Relaxed structures: Cmcm ZrTe5(010) on F-43m AlAs(111)A

2 cells of ZrTe5(010) on 8 of AlAs(111)A, with [100] along [10-1]; the film is strained by +1.4% and −0.2% in the plane and −0.5% along its normal. The learned potential PET-MAD placed the film on the substrate, for up to three pairs of terminations. DFT then relaxed up to 6 Å on each side of the interface, with the rest of the substrate held and the rest of the film rigid, and the same atoms of each slab alone.

The interface (56 Al, 56 As, 40 Te and 8 Zr atoms), relaxed in r2SCAN+rVV10:
160
Lattice="8.0146 0 0 0 13.8817 0 0 0 50.4" pbc="T T F"
As 4.052 2.343 7.257
As 7.966 2.342 7.258
As 6.01 5.733 7.257
As 0.044 9.283 7.257
As 3.959 9.283 7.258
As 2.003 12.674 7.257
Al 0.438 0.255 8.335
Al 3.571 0.254 8.335
Al 2.001 2.975 8.332
Al 6.008 3.475 8.306
Al 4.446 7.196 8.335
Al 7.578 7.195 8.335
Al 6.008 9.915 8.332
Al 2.001 10.416 8.306
As 2.002 3.497 10.737
As 0.017 6.933 10.741
As 3.989 6.933 10.741
As 6.009 10.438 10.737
As 4.024 13.874 10.741
As 7.996 13.874 10.741
As 6.01 3.473 10.768
As 2.002 10.414 10.768
Al 2.002 1.162 11.562
Al 6.01 1.178 11.556
Al 4.021 4.622 11.557
Al 7.997 4.621 11.557
Al 2.002 8.119 11.556
Al 6.01 8.103 11.562
Al 0.013 11.563 11.557
Al 3.989 11.562 11.557
As 2.004 1.157 14.019
As 6.011 1.157 14.019
As 0 4.627 14.019
As 4.007 4.627 14.019
As 2.004 8.098 14.019
As 6.011 8.098 14.019
As 0 11.568 14.019
As 4.007 11.568 14.019
Al 0 2.314 14.838
Al 4.007 2.314 14.838
Al 2.004 5.784 14.838
Al 6.011 5.784 14.838
Al 0 9.255 14.838
Al 4.007 9.255 14.838
Al 2.004 12.725 14.838
Al 6.011 12.725 14.838
As 0 2.314 17.291
As 4.007 2.314 17.291
As 2.004 5.784 17.291
As 6.011 5.784 17.291
As 0 9.255 17.291
As 4.007 9.255 17.291
As 2.004 12.725 17.291
As 6.011 12.725 17.291
Al 0 0 18.109
Al 4.007 0 18.109
Al 2.004 3.47 18.109
Al 6.011 3.47 18.109
Al 0 6.941 18.109
Al 4.007 6.941 18.109
Al 2.004 10.411 18.109
Al 6.011 10.411 18.109
As 0 0 20.563
As 4.007 0 20.563
As 2.004 3.47 20.563
As 6.011 3.47 20.563
As 0 6.941 20.563
As 4.007 6.941 20.563
As 2.004 10.411 20.563
As 6.011 10.411 20.563
Al 2.004 1.157 21.381
Al 6.011 1.157 21.381
Al 0 4.627 21.381
Al 4.007 4.627 21.381
Al 2.004 8.098 21.381
Al 6.011 8.098 21.381
Al 0 11.568 21.381
Al 4.007 11.568 21.381
As 2.004 1.157 23.835
As 6.011 1.157 23.835
As 0 4.627 23.835
As 4.007 4.627 23.835
As 2.004 8.098 23.835
As 6.011 8.098 23.835
As 0 11.568 23.835
As 4.007 11.568 23.835
Al 0.001 2.306 24.491
Al 2.005 5.759 24.638
Al 4.034 9.252 24.626
Al 8.009 9.259 24.607
Al 1.998 12.735 24.604
Al 5.998 12.726 24.607
Al 4.011 2.336 24.792
Al 6.011 5.801 24.839
As 7.97 2.237 26.859
As 0.08 9.327 27.035
As 5.875 12.721 27.046
As 1.964 12.793 27.039
As 1.983 5.633 27.075
As 4.138 9.243 27.061
As 4.063 2.414 27.391
As 6.047 5.926 27.49
Al 2.127 10.473 27.712
Al 7.895 13.857 27.721
Al 6.126 10.47 27.891
Al 3.926 0.029 27.958
Al 1.795 3.343 28.028
Al 0.275 7.107 28.04
Al 6.295 3.512 28.124
Al 3.749 7.025 28.084
As 2.009 7.653 29.915
As 0.074 3.087 29.999
Te 2.681 10.276 30.245
Te 7.526 0.36 30.299
Te 6.844 10.838 30.49
Te 3.443 13.7 30.57
Zr 1.162 12.246 31.903
Te 5.296 5.313 32.018
Te 1.329 5.25 32.089
Zr 5.264 12.362 32.367
Te 3.135 2.922 32.64
Te 7.229 7.814 32.636
Te 3.35 7.925 32.8
Te 7.11 2.732 32.859
Te 1.273 0.932 33.71
Te 1.175 9.698 33.651
Te 5.265 9.779 33.901
Te 5.104 0.954 33.983
Zr 7.28 5.325 34.277
Zr 3.282 5.392 34.295
Te 3.154 12.125 34.274
Te 7.418 12.332 34.28
Te 1.28 3.981 35.963
Te 5.288 3.981 35.963
Te 1.272 6.733 35.954
Te 5.28 6.733 35.954
Te 1.276 10.922 38.042
Te 5.283 10.922 38.042
Te 1.279 13.672 38.044
Te 5.286 13.672 38.044
Te 3.276 5.373 39.414
Te 7.283 5.373 39.414
Zr 3.283 12.296 39.742
Zr 7.29 12.296 39.742
Te 1.275 2.777 40.079
Te 5.282 2.777 40.079
Te 1.273 7.928 40.082
Te 5.28 7.928 40.082
Te 3.274 1.007 41.252
Te 7.281 1.007 41.252
Te 3.275 9.699 41.251
Te 7.283 9.699 41.251
Zr 1.271 5.355 41.626
Zr 5.278 5.355 41.626
Te 1.276 12.315 41.961
Te 5.283 12.315 41.961
Te 3.276 3.972 43.325
Te 7.284 3.972 43.325
Te 3.272 6.726 43.33
Te 7.28 6.726 43.33

The strained slab of Cmcm ZrTe5(010) alone (40 Te and 8 Zr atoms), relaxed in r2SCAN+rVV10:
48
Lattice="8.0146 0 0 0 13.8817 0 0 0 25.92" pbc="T T F"
Te 3.35 10.943 6.621
Te 7.357 10.943 6.621
Te 3.35 13.687 6.616
Te 7.357 13.687 6.616
Te 1.349 5.376 8.002
Te 5.357 5.376 8.002
Zr 1.346 12.317 8.317
Zr 5.354 12.317 8.317
Te 3.353 2.807 8.689
Te 7.36 2.807 8.689
Te 3.351 7.95 8.694
Te 7.358 7.95 8.694
Te 1.347 1.013 9.85
Te 5.354 1.013 9.85
Te 1.347 9.745 9.857
Te 5.354 9.745 9.857
Zr 3.353 5.377 10.223
Zr 7.361 5.377 10.223
Te 3.35 12.315 10.532
Te 7.358 12.315 10.532
Te 1.355 4.002 11.922
Te 5.362 4.002 11.922
Te 1.347 6.754 11.913
Te 5.354 6.754 11.913
Te 1.351 10.943 14.002
Te 5.358 10.943 14.002
Te 1.354 13.693 14.004
Te 5.361 13.693 14.004
Te 3.35 5.394 15.373
Te 7.358 5.394 15.373
Zr 3.358 12.317 15.701
Zr 7.365 12.317 15.701
Te 1.349 2.797 16.038
Te 5.357 2.797 16.038
Te 1.348 7.949 16.042
Te 5.355 7.949 16.042
Te 3.349 1.028 17.211
Te 7.356 1.028 17.211
Te 3.35 9.72 17.21
Te 7.357 9.72 17.21
Zr 1.345 5.376 17.586
Zr 5.353 5.376 17.586
Te 1.351 12.336 17.921
Te 5.358 12.336 17.921
Te 3.351 3.993 19.285
Te 7.358 3.993 19.285
Te 3.347 6.747 19.289
Te 7.354 6.747 19.289

The interface (56 Al, 56 As, 40 Te and 8 Zr atoms), relaxed in r2SCAN+rVV10:
160
Lattice="8.0146 0 0 0 13.8817 0 0 0 50.4" pbc="T T F"
Al 8.012 4.636 7.032
Al 4.004 11.577 7.032
As 4.006 2.316 7.797
As 8.013 9.257 7.797
As 0 2.434 8.029
As 1.904 5.732 8.031
As 6.104 5.73 8.033
As 4.007 9.375 8.029
As 2.097 12.671 8.033
As 5.911 12.672 8.031
Al 8.009 0.007 8.533
Al 4.002 6.948 8.533
Al 4.006 0.179 8.919
Al 2.153 3.388 8.915
Al 5.858 3.384 8.915
Al 8.013 7.12 8.919
Al 1.85 10.325 8.915
Al 6.16 10.328 8.915
As 0 0 11.111
As 4.008 6.941 11.111
As 4.008 0.005 11.343
As 2.009 3.467 11.341
As 6.006 3.466 11.341
As 0 6.946 11.343
As 1.999 10.407 11.341
As 6.016 10.408 11.341
Al 2.004 1.157 12.091
Al 6.011 1.157 12.091
Al 0 4.627 12.091
Al 4.007 4.627 12.091
Al 2.004 8.098 12.091
Al 6.011 8.098 12.091
Al 0 11.568 12.091
Al 4.007 11.568 12.091
As 2.004 1.157 14.545
As 6.011 1.157 14.545
As 0 4.627 14.545
As 4.007 4.627 14.545
As 2.004 8.098 14.545
As 6.011 8.098 14.545
As 0 11.568 14.545
As 4.007 11.568 14.545
Al 0 2.314 15.363
Al 4.007 2.314 15.363
Al 2.004 5.784 15.363
Al 6.011 5.784 15.363
Al 0 9.255 15.363
Al 4.007 9.255 15.363
Al 2.004 12.725 15.363
Al 6.011 12.725 15.363
As 0 2.314 17.817
As 4.007 2.314 17.817
As 2.004 5.784 17.817
As 6.011 5.784 17.817
As 0 9.255 17.817
As 4.007 9.255 17.817
As 2.004 12.725 17.817
As 6.011 12.725 17.817
Al 0 0 18.635
Al 4.007 0 18.635
Al 2.004 3.47 18.635
Al 6.011 3.47 18.635
Al 0 6.941 18.635
Al 4.007 6.941 18.635
Al 2.004 10.411 18.635
Al 6.011 10.411 18.635
As 0 0 21.088
As 4.007 0 21.088
As 2.004 3.47 21.088
As 6.011 3.47 21.088
As 0 6.941 21.088
As 4.007 6.941 21.088
As 2.004 10.411 21.088
As 6.011 10.411 21.088
Al 2.004 1.157 21.906
Al 6.011 1.157 21.906
Al 0 4.627 21.906
Al 4.007 4.627 21.906
Al 2.004 8.098 21.906
Al 6.011 8.098 21.906
Al 0 11.568 21.906
Al 4.007 11.568 21.906
As 1.994 1.153 24.358
As 6.02 1.153 24.358
As 0 4.623 24.366
As 4.007 4.632 24.354
As 2.019 8.094 24.354
As 6.002 8.094 24.353
As 0 11.587 24.36
As 4.008 11.579 24.366
Al 4.007 2.311 25.139
Al 0.004 9.259 25.119
Al 0 2.303 25.24
Al 2.011 5.786 25.218
Al 6.002 5.786 25.217
Al 4.012 9.263 25.228
Al 1.999 12.732 25.245
Al 6.016 12.732 25.244
As 0.008 9.253 27.605
As 8.013 2.047 27.727
As 4.007 2.309 27.661
As 2.238 5.906 27.696
As 5.772 5.907 27.693
As 4.016 9.016 27.674
As 1.767 12.878 27.708
As 6.249 12.881 27.707
Al 1.86 3.549 27.753
Al 6.153 3.551 27.753
Al 8.012 6.779 27.763
Al 4.007 13.704 27.758
Al 2.14 10.502 27.93
Al 5.891 10.502 27.93
Te 2.051 10.517 30.84
Te 6.059 10.514 30.838
Te 2.063 7.762 30.939
Te 6.06 7.76 30.94
Te 0.056 2.333 32.122
Te 4.063 2.334 32.123
Zr 0.052 9.159 32.579
Zr 4.058 9.16 32.586
Te 2.055 13.552 32.805
Te 6.064 13.552 32.804
Te 2.051 4.803 32.86
Te 6.061 4.803 32.861
Te 0.047 11.774 34.01
Te 4.056 11.779 34.01
Te 0.053 6.573 34.088
Te 4.06 6.572 34.09
Zr 2.056 2.229 34.361
Zr 6.065 2.229 34.361
Te 2.058 9.289 34.768
Te 6.066 9.288 34.767
Te 0.058 0.856 36.066
Te 4.065 0.856 36.066
Te 0.05 3.607 36.057
Te 4.057 3.607 36.057
Te 0.053 7.797 38.145
Te 4.06 7.797 38.145
Te 0.056 10.547 38.148
Te 4.064 10.547 38.148
Te 2.053 2.247 39.517
Te 6.06 2.247 39.517
Zr 2.06 9.171 39.845
Zr 6.067 9.171 39.845
Te 0.05 4.803 40.186
Te 4.058 4.803 40.186
Te 0.052 13.533 40.182
Te 4.059 13.533 40.182
Te 2.053 6.573 41.354
Te 6.06 6.573 41.354
Te 2.051 11.763 41.355
Te 6.058 11.763 41.355
Zr 0.048 2.23 41.729
Zr 4.055 2.23 41.729
Te 0.053 9.19 42.064
Te 4.06 9.19 42.064
Te 2.053 0.847 43.429
Te 6.061 0.847 43.429
Te 2.05 3.601 43.433
Te 6.057 3.601 43.433
